Crystal record: NaPbSeF (P4/nmm)

NaPbSeF was derived from AgPbSeF (P4/nmm; itself a constructed crystal) by replacing Ag by Na.

GPAW relaxed the cell in PBEsol, with GPAW's PBE PAW data sets, plane waves to 600 eV, Gaussian smearing of 0.02 eV. That geometry also served for the hybrid HSE06 (VASP). A copy was also relaxed with the machine-learned potential PET-MAD-S 1.6 and r2SCAN (VASP).

Computing times, on virtual CPUs of a shared Intel Xeon server
Method | k-points | One run
PBEsol (GPAW) | 6×6×3 | 86 s on 2 CPUs
r2SCAN (VASP) | 6×6×3 | not given
DD-r2SCANH (VASP) | 3×3×2 | not given
HSE06 (VASP) | 4×4×2 | not given
PET-MAD-S 1.6 | n/a | under 1 s on 1 CPU
One run is the wall time to compute the 8-atom cell from scratch, at fixed geometry with those k-points, plus any analysis of its bands, orbitals and charges, which differs between methods. One run of DD-r2SCANH (VASP) leaves out the run for its permittivity. Semilocal runs correct the energies, forces and stresses of HSE06 (VASP) for a coarse k-mesh, and a single run's time leaves them out.

A machine-learned potential finds that this structure, once disturbed, distorts and gains at least 69 meV per atom. Spin-orbit coupling is left out of the properties listed below, though the crystal holds Pb. The HSE06 k-mesh is coarse, which can put its gap about 0.05 eV off.

The crystal is tetragonal (P4/nmm). Its primitive cell in POSCAR format:
NaPbSeF
1.0
-4.2043 0 0
0 -4.2043 0
0 0 9.5141
F Se Na Pb
2 2 2 2
Direct
0 0 0.5
0.5 0.5 0.5
0.5 0 0.7984
0 0.5 0.2016
0 0 0
0.5 0.5 0
0.5 0 0.3505
0 0.5 0.6495

Pb has 4 F at 2.54 Å.

At 0 K, PBEsol finds it unstable against strain.

Band gap (eV): PBEsol gives 1.46, HSE06 gives 2.31, r2SCAN gives 1.86
Formation energy (eV/atom): PBEsol gives −1.290, PET-MAD-S 1.6 gives −1.528, r2SCAN gives −1.520
Volume per atom (Å³): PBEsol gives 21.02, PET-MAD-S 1.6 gives 21.59, r2SCAN gives 21.52
Harmonic-mean electron mass (m_e): PBEsol gives 0.357, HSE06 gives 0.362, r2SCAN gives 0.356
Harmonic-mean hole mass (m_e): HSE06 gives 0.87
Highest TO phonon at Γ (cm⁻¹): PBEsol gives 285, PET-MAD-S 1.6 gives 299

In PBEsol the gap is indirect; the valence edge is mainly Se p; the conduction edge is mainly Pb p.